Relaxed structures from a DFT study of Co on Si's site at the Frank partial of interstitial type in Si (Fd-3m)

They can include metastable forms and reference structures, such as a clean host or a free molecule. Learned potentials proposed many of the starting structures, and made any amorphous part.

The defect in the perfect supercell (CoSi575, charge -1, net moment 2 μB), relaxed in r2SCAN:
576
Lattice="20.0042 -18.8602 0 20.0042 18.8602 0 0 0 15.3993" pbc="T T T"
Si 22.223 -15.72 -0.001
Si 22.227 -13.362 0.001
Si 17.78 -12.577 -0.001
Si 24.449 -12.573 0.003
Si 17.782 -10.219 0.001
Si 24.453 -10.216 0.005
Si 13.336 -9.431 -0.001
Si 20.005 -9.432 0.003
Si 26.674 -9.427 0.007
Si 13.336 -7.073 0
Si 20.005 -7.073 0.003
Si 26.653 -7.071 0.019
Si 8.89 -6.286 -0.001
Si 15.559 -6.287 0.001
Si 22.227 -6.288 0.005
Si 28.866 -6.289 0.021
Si 8.89 -3.928 -0.001
Si 15.558 -3.929 0.002
Si 22.227 -3.93 0.003
Si 28.89 -3.934 0.003
Si 11.113 -3.142 0.001
Si 17.781 -3.144 0.002
Si 24.449 -3.144 0.002
Si 11.113 -0.784 0.002
Si 17.781 -0.786 0.003
Si 24.449 -0.787 0
Si 6.666 0.001 0
Si 13.335 0.003 0.003
Si 20.004 0 0.002
Si 6.668 2.359 0.002
Si 13.336 2.361 0.004
Si 20.003 2.357 0.001
Si 8.89 3.146 0.004
Si 15.559 3.145 0.004
Si 22.227 3.143 0
Si 8.892 5.503 0.005
Si 15.559 5.501 0.005
Si 22.226 5.501 -0.001
Si 11.113 6.292 0.008
Si 17.782 6.288 0.002
Si 11.12 8.646 0.008
Si 17.78 8.645 -0.001
Si 13.349 9.407 0.026
Si 20.003 9.43 -0.001
Si 18.889 -15.722 1.922
Si 18.892 -13.363 1.924
Si 25.562 -13.359 1.929
Si 14.447 -12.578 1.922
Si 21.115 -12.575 1.926
Si 14.448 -10.219 1.924
Si 21.117 -10.218 1.928
Si 27.786 -10.213 1.932
Si 10.003 -9.431 1.923
Si 16.67 -9.432 1.926
Si 23.339 -9.43 1.93
Si 10.003 -7.073 1.923
Si 16.67 -7.074 1.927
Si 23.33 -7.072 1.936
Si 30.003 -7.07 1.932
Si 12.225 -6.287 1.925
Si 18.893 -6.288 1.928
Si 25.548 -6.287 1.94
Si 32.235 -6.317 1.875
Si 32.22 -3.957 1.886
Si 5.555 -3.929 1.922
Si 12.224 -3.929 1.926
Si 18.892 -3.93 1.928
Si 25.559 -3.929 1.928
Si 34.44 -3.161 1.902
Si 7.778 -3.142 1.924
Si 14.447 -3.142 1.927
Si 21.115 -3.144 1.928
Si 27.782 -3.144 1.923
Si 1.106 -0.79 1.92
Si 7.779 -0.785 1.925
Si 14.447 -0.784 1.928
Si 21.115 -0.787 1.927
Si 27.782 -0.788 1.924
Si 34.445 -0.802 1.911
Si 3.329 -0.002 1.923
Si 10.001 0.002 1.927
Si 16.67 0 1.928
Si 23.338 -0.001 1.925
Si 30.009 -0.015 1.907
Si 36.667 -0.01 1.916
Si 30.007 2.345 1.915
Si 36.671 2.349 1.919
Si 3.332 2.356 1.924
Si 10.002 2.359 1.928
Si 16.669 2.358 1.929
Si 23.338 2.357 1.925
Si 5.555 3.144 1.927
Si 12.224 3.146 1.93
Si 18.892 3.144 1.927
Si 25.561 3.143 1.923
Si 32.228 3.135 1.916
Si 12.225 5.502 1.932
Si 18.892 5.501 1.926
Si 25.561 5.5 1.923
Si 32.229 5.494 1.92
Si 7.78 6.289 1.93
Si 14.453 6.274 1.939
Si 21.115 6.287 1.924
Si 27.784 6.286 1.921
Si 14.454 8.624 1.943
Si 21.115 8.645 1.923
Si 27.784 8.643 1.922
Si 10.004 9.433 1.932
Si 16.668 9.428 1.926
Si 23.337 9.43 1.923
Si 16.652 11.785 1.901
Si 23.338 11.788 1.922
Si 18.88 12.568 1.916
Si 25.56 12.574 1.922
Si 18.88 14.925 1.911
Si 21.105 15.713 1.918
Si 20.002 -16.506 3.847
Si 22.225 -15.718 3.85
Si 15.558 -13.364 3.847
Si 17.781 -12.576 3.849
Si 11.114 -10.219 3.847
Si 13.336 -9.432 3.849
Si 13.336 -7.074 3.85
Si 8.892 -6.286 3.848
Si 8.89 -3.928 3.849
Si 28.895 -3.933 3.847
Si 35.554 -3.936 3.832
Si 31.122 -3.159 3.821
Si 4.441 -3.144 3.846
Si 4.443 -0.786 3.848
Si 31.116 -0.799 3.835
Si 37.781 -0.792 3.841
Si 6.666 0.001 3.85
Si 26.673 -0.001 3.848
Si 33.338 -0.01 3.837
Si 33.339 2.349 3.842
Si 26.672 2.357 3.848
Si 22.226 3.143 3.85
Si 28.896 3.138 3.841
Si 35.561 3.138 3.844
Si 22.226 5.501 3.849
Si 28.895 5.497 3.844
Si 24.449 6.287 3.847
Si 31.118 6.283 3.845
Si 17.781 8.645 3.85
Si 24.45 8.645 3.847
Si 20.003 9.43 3.849
Si 26.672 9.431 3.846
Si 13.325 11.787 3.833
Si 19.998 11.788 3.841
Si 26.674 11.788 3.846
Si 15.551 12.566 3.835
Si 22.223 12.573 3.845
Si 22.222 14.93 3.843
Si 17.773 15.71 3.839
Si 19.999 18.857 3.845
Si 22.227 -13.36 3.851
Si 24.45 -12.573 3.854
Si 17.782 -10.218 3.851
Si 24.452 -10.215 3.856
Si 20.005 -9.432 3.853
Si 26.675 -9.429 3.857
Si 20.001 -7.074 3.856
Si 26.674 -7.071 3.859
Si 15.558 -6.287 3.852
Si 22.222 -6.287 3.86
Si 28.899 -6.29 3.861
Si 15.558 -3.929 3.852
Si 22.226 -3.93 3.853
Si 11.113 -3.142 3.851
Si 17.78 -3.143 3.853
Si 24.449 -3.144 3.852
Si 11.113 -0.784 3.852
Si 17.78 -0.786 3.853
Si 24.449 -0.786 3.85
Si 13.335 0.002 3.853
Si 20.003 0 3.852
Si 6.668 2.359 3.852
Si 13.335 2.359 3.856
Si 20.003 2.357 3.851
Si 8.89 3.146 3.854
Si 15.561 3.139 3.858
Si 8.892 5.504 3.856
Si 15.561 5.493 3.862
Si 11.115 6.29 3.857
Si 17.781 6.287 3.852
Si 11.113 8.648 3.858
Si 13.338 9.43 3.857
Si 18.891 -15.719 5.772
Si 18.893 -13.361 5.774
Si 25.563 -13.357 5.779
Si 14.447 -12.576 5.772
Si 21.116 -12.574 5.777
Si 14.448 -10.218 5.774
Si 21.118 -10.216 5.778
Si 27.788 -10.211 5.784
Si 10.003 -9.431 5.772
Si 16.671 -9.432 5.776
Si 23.341 -9.429 5.781
Si 10.002 -7.073 5.773
Si 16.669 -7.074 5.777
Si 23.342 -7.072 5.782
Si 30.009 -7.068 5.791
Si 12.225 -6.287 5.775
Si 18.891 -6.288 5.78
Si 25.567 -6.287 5.786
Si 32.234 -6.291 5.775
Si 5.555 -3.928 5.771
Si 12.224 -3.928 5.776
Si 18.892 -3.93 5.777
Si 25.563 -3.93 5.776
Si 32.225 -3.934 5.757
Si 7.778 -3.142 5.774
Si 14.446 -3.142 5.777
Si 21.114 -3.144 5.777
Si 27.787 -3.147 5.774
Si 34.449 -3.15 5.762
Si 1.109 -0.787 5.77
Si 7.779 -0.784 5.775
Si 14.446 -0.784 5.779
Si 21.115 -0.786 5.776
Si 27.784 -0.789 5.772
Si 34.449 -0.792 5.765
Si 3.332 0 5.773
Si 10.002 0.003 5.777
Si 16.67 -0.001 5.78
Si 23.337 0 5.775
Si 30.008 -0.006 5.762
Si 36.672 -0.004 5.768
Si 3.334 2.358 5.775
Si 10.002 2.361 5.779
Si 16.67 2.356 5.783
Si 23.338 2.358 5.774
Si 30.006 2.352 5.766
Si 36.673 2.354 5.77
Si 5.557 3.146 5.777
Si 12.225 3.148 5.781
Si 18.893 3.143 5.777
Si 25.56 3.144 5.772
Si 32.229 3.139 5.767
Si 12.225 5.506 5.784
Si 18.893 5.501 5.776
Si 25.561 5.501 5.772
Si 32.229 5.497 5.77
Si 7.782 6.291 5.781
Si 14.448 6.292 5.783
Si 21.116 6.287 5.774
Si 27.784 6.287 5.768
Si 21.116 8.645 5.773
Si 27.784 8.644 5.77
Si 14.444 8.65 5.787
Si 10.007 9.434 5.787
Si 16.669 9.431 5.775
Si 23.339 9.431 5.772
Si 16.664 11.789 5.764
Si 23.341 11.788 5.767
Si 18.889 12.572 5.768
Si 25.563 12.574 5.77
Si 18.888 14.93 5.766
Si 21.111 15.715 5.769
Si 20.005 -16.503 7.697
Si 22.227 -15.716 7.7
Si 15.559 -13.362 7.697
Si 22.23 -13.358 7.702
Si 17.782 -12.575 7.699
Si 24.453 -12.57 7.705
Si 11.114 -10.218 7.697
Si 17.783 -10.217 7.701
Si 24.456 -10.212 7.706
Si 13.336 -9.431 7.699
Si 20.006 -9.43 7.703
Si 26.68 -9.425 7.711
Si 13.335 -7.073 7.7
Si 20.006 -7.073 7.704
Si 26.683 -7.067 7.713
Si 8.891 -6.286 7.698
Si 15.557 -6.287 7.702
Si 22.23 -6.287 7.707
Si 28.91 -6.286 7.727
Si 8.89 -3.928 7.699
Si 15.558 -3.929 7.702
Si 22.227 -3.93 7.701
Si 28.897 -3.929 7.701
Si 35.56 -3.93 7.691
Si 4.444 -3.142 7.696
Si 11.112 -3.141 7.701
Si 17.781 -3.145 7.703
Si 24.449 -3.144 7.7
Si 31.121 -3.146 7.686
Si 4.445 -0.784 7.698
Si 11.113 -0.783 7.702
Si 17.782 -0.788 7.703
Si 24.449 -0.786 7.699
Si 31.116 -0.788 7.689
Si 37.784 -0.788 7.694
Si -0.002 -0.001 7.696
Si 6.668 0.003 7.7
Si 13.335 0.005 7.704
Si 20.004 0 7.702
Si 26.672 0 7.696
Si 33.34 -0.004 7.691
Si 6.67 2.361 7.702
Si 13.335 2.364 7.707
Si 20.004 2.357 7.701
Si 26.671 2.358 7.696
Si 33.34 2.354 7.693
Si 8.892 3.15 7.705
Si 15.558 3.15 7.706
Si 22.227 3.144 7.699
Si 28.893 3.146 7.689
Si 35.562 3.141 7.695
Si 8.894 5.508 7.708
Si 15.556 5.509 7.71
Si 22.227 5.501 7.699
Si 28.894 5.502 7.693
Si 11.116 6.297 7.71
Si 17.781 6.288 7.701
Si 24.45 6.287 7.697
Si 31.118 6.285 7.695
Si 17.78 8.645 7.7
Si 24.45 8.645 7.697
Si 11.116 8.656 7.717
Si 13.34 9.441 7.716
Si 20.004 9.431 7.697
Si 26.673 9.43 7.696
Si 13.332 11.799 7.718
Si 20.012 11.789 7.688
Si 26.673 11.788 7.696
Si 15.559 12.572 7.694
Si 22.232 12.574 7.691
Si 22.226 14.932 7.694
Si 17.779 15.715 7.692
Si 18.893 -15.717 9.623
Si 18.895 -13.36 9.624
Si 25.567 -13.353 9.63
Si 14.447 -12.576 9.622
Si 21.118 -12.572 9.627
Si 14.448 -10.218 9.624
Si 21.121 -10.215 9.628
Si 27.796 -10.204 9.638
Si 10.002 -9.431 9.622
Si 16.671 -9.431 9.625
Si 23.344 -9.428 9.632
Si 30.018 -9.413 9.647
Si 10.002 -7.073 9.623
Si 16.67 -7.073 9.626
Si 23.346 -7.07 9.632
Si 12.224 -6.287 9.625
Si 18.893 -6.288 9.628
Si 25.572 -6.285 9.639
Si 5.556 -3.928 9.622
Si 12.224 -3.929 9.625
Si 18.893 -3.93 9.627
Si 25.561 -3.928 9.624
Si 32.224 -3.926 9.614
Si 7.779 -3.141 9.624
Si 14.446 -3.142 9.626
Si 21.116 -3.144 9.627
Si 27.782 -3.142 9.624
Si 34.45 -3.147 9.617
Si 1.111 -0.785 9.621
Si 7.78 -0.782 9.625
Si 14.447 -0.784 9.628
Si 21.116 -0.786 9.626
Si 27.782 -0.785 9.62
Si 34.45 -0.79 9.617
Si 3.334 0.003 9.623
Si 10.002 0.006 9.627
Si 16.67 0.001 9.627
Si 23.338 -0.001 9.624
Si 30.001 0.01 9.608
Si 36.673 -0.002 9.619
Si 3.336 2.36 9.625
Si 10.004 2.365 9.63
Si 16.67 2.358 9.628
Si 23.338 2.357 9.624
Si 30.002 2.363 9.613
Si 36.674 2.355 9.62
Si 5.559 3.149 9.627
Si 18.893 3.144 9.626
Si 25.561 3.143 9.622
Si 32.228 3.14 9.619
Si 12.225 3.156 9.632
Si 12.226 5.516 9.639
Si 18.892 5.502 9.626
Si 25.561 5.501 9.622
Si 32.229 5.498 9.621
Si 7.785 6.297 9.633
Si 14.447 6.305 9.636
Si 21.116 6.288 9.624
Si 27.784 6.286 9.621
Si 21.116 8.645 9.623
Si 27.784 8.643 9.622
Si 16.671 9.434 9.625
Si 23.338 9.431 9.622
Si 16.692 11.789 9.608
Si 23.339 11.789 9.62
Si 18.907 12.574 9.611
Si 25.561 12.574 9.622
Si 18.893 14.931 9.617
Si 21.115 15.718 9.619
Si 30.027 -7.054 9.662
Si 32.257 -6.281 9.674
Si 14.442 8.668 9.652
Si 20.005 -16.502 11.548
Si 22.228 -15.714 11.55
Si 15.559 -13.362 11.547
Si 17.782 -12.575 11.549
Si 11.114 -10.218 11.547
Si 13.336 -9.431 11.549
Si 13.336 -7.073 11.549
Si 8.89 -6.286 11.548
Si 8.89 -3.928 11.549
Si 28.895 -3.925 11.544
Si 35.566 -3.934 11.54
Si 4.444 -3.142 11.547
Si 31.108 -3.119 11.525
Si 4.446 -0.783 11.548
Si 24.45 -0.787 11.549
Si 31.109 -0.771 11.529
Si 37.786 -0.787 11.544
Si -0.001 0.001 11.546
Si 26.672 -0.001 11.547
Si 33.337 -0.005 11.542
Si 26.672 2.356 11.547
Si 33.34 2.352 11.544
Si 22.227 3.144 11.549
Si 28.895 3.141 11.544
Si 35.562 3.14 11.546
Si 22.227 5.501 11.549
Si 28.895 5.499 11.546
Si 24.45 6.287 11.547
Si 31.118 6.284 11.546
Si 24.449 8.645 11.547
Si 20.004 9.431 11.547
Si 26.672 9.43 11.547
Si 20.005 11.788 11.545
Si 26.672 11.788 11.547
Si 15.587 12.571 11.526
Si 22.227 12.574 11.546
Si 22.225 14.932 11.546
Si 17.779 15.717 11.541
Si 22.231 -13.356 11.552
Si 24.454 -12.567 11.555
Si 17.783 -10.217 11.55
Si 24.461 -10.209 11.557
Si 20.006 -9.431 11.552
Si 26.685 -9.418 11.564
Si 20.005 -7.073 11.552
Si 26.697 -7.061 11.565
Si 15.558 -6.287 11.551
Si 22.228 -6.287 11.554
Si 28.931 -6.28 11.604
Si 15.558 -3.929 11.551
Si 22.227 -3.929 11.552
Si 11.113 -3.142 11.55
Si 17.781 -3.144 11.552
Si 24.45 -3.144 11.551
Si 11.113 -0.784 11.551
Si 17.781 -0.786 11.552
Si 6.668 0.005 11.55
Si 13.335 0.004 11.552
Si 20.004 0 11.551
Si 6.672 2.364 11.552
Si 13.336 2.362 11.554
Si 20.004 2.358 11.55
Si 15.559 3.146 11.552
Si 8.894 3.156 11.555
Si 8.9 5.516 11.559
Si 15.559 5.503 11.554
Si 11.12 6.318 11.563
Si 17.782 6.289 11.55
Si 17.781 8.646 11.551
Si 11.129 8.682 11.579
Si 13.344 9.496 11.581
Si 13.358 11.874 11.654
Si 32.18 -4.044 13.387
Si 34.4 -3.19 13.448
Si 18.888 -15.723 13.472
Si 18.892 -13.364 13.474
Si 25.569 -13.35 13.479
Si 14.447 -12.576 13.472
Si 21.115 -12.575 13.476
Si 14.448 -10.218 13.473
Si 21.118 -10.217 13.477
Si 27.81 -10.192 13.487
Si 10.002 -9.431 13.472
Si 16.671 -9.432 13.475
Si 23.341 -9.429 13.479
Si 30.03 -9.364 13.501
Si 10.002 -7.073 13.473
Si 16.67 -7.074 13.476
Si 23.34 -7.071 13.478
Si 12.225 -6.287 13.474
Si 18.893 -6.288 13.477
Si 25.563 -6.287 13.481
Co 32.232 -6.293 13.476
Si 5.555 -3.928 13.472
Si 12.224 -3.929 13.475
Si 18.893 -3.93 13.477
Si 25.562 -3.929 13.476
Si 7.778 -3.142 13.473
Si 14.447 -3.142 13.476
Si 21.115 -3.144 13.476
Si 27.785 -3.146 13.474
Si 1.11 -0.787 13.471
Si 7.779 -0.784 13.475
Si 14.447 -0.784 13.477
Si 21.115 -0.786 13.476
Si 27.782 -0.789 13.472
Si 34.438 -0.821 13.461
Si 3.333 0.002 13.473
Si 10.002 0.004 13.476
Si 16.67 0.001 13.477
Si 23.338 -0.001 13.475
Si 30.006 -0.005 13.466
Si 36.66 -0.016 13.466
Si 36.669 2.345 13.469
Si 3.336 2.36 13.474
Si 10.003 2.362 13.478
Si 16.67 2.358 13.477
Si 23.338 2.357 13.474
Si 30.005 2.352 13.47
Si 18.893 3.144 13.476
Si 25.561 3.143 13.472
Si 32.228 3.138 13.469
Si 5.559 3.15 13.476
Si 12.225 3.151 13.479
Si 12.226 5.509 13.482
Si 18.892 5.502 13.475
Si 25.56 5.5 13.472
Si 32.229 5.496 13.471
Si 7.788 6.306 13.482
Si 14.451 6.292 13.478
Si 21.115 6.287 13.474
Si 27.784 6.286 13.471
Si 14.445 8.646 13.484
Si 21.115 8.645 13.473
Si 27.784 8.643 13.472
Si 16.669 9.432 13.475
Si 23.338 9.43 13.472
Si 16.67 11.79 13.467
Si 23.338 11.788 13.471
Si 18.891 12.57 13.471
Si 25.56 12.574 13.472
Si 18.887 14.928 13.467
Si 21.11 15.716 13.47
Si 30.09 -6.985 13.553
Si 31.124 -3.189 15.341
Si 13.272 11.741 15.297
Si 20.001 -16.509 15.396
Si 15.557 -13.366 15.396
Si 11.114 -10.218 15.397
Si 35.535 -3.958 15.37
Si 4.442 -3.143 15.397
Si 4.444 -0.786 15.398
Si 31.116 -0.82 15.38
Si 37.776 -0.8 15.39
Si 26.672 -0.002 15.397
Si 33.334 -0.018 15.384
Si 33.337 2.342 15.391
Si 26.672 2.356 15.397
Si 28.895 3.141 15.394
Si 35.559 3.135 15.394
Si 28.895 5.498 15.396
Si 24.449 6.287 15.397
Si 31.118 6.284 15.396
Si 24.449 8.644 15.397
Si 26.672 9.43 15.397
Si 20.003 11.788 15.395
Si 26.672 11.788 15.397
Si 15.507 12.543 15.374
Si 22.226 12.573 15.397
Si 22.224 14.93 15.395
Si 17.756 15.701 15.386
Si 19.995 18.853 15.394
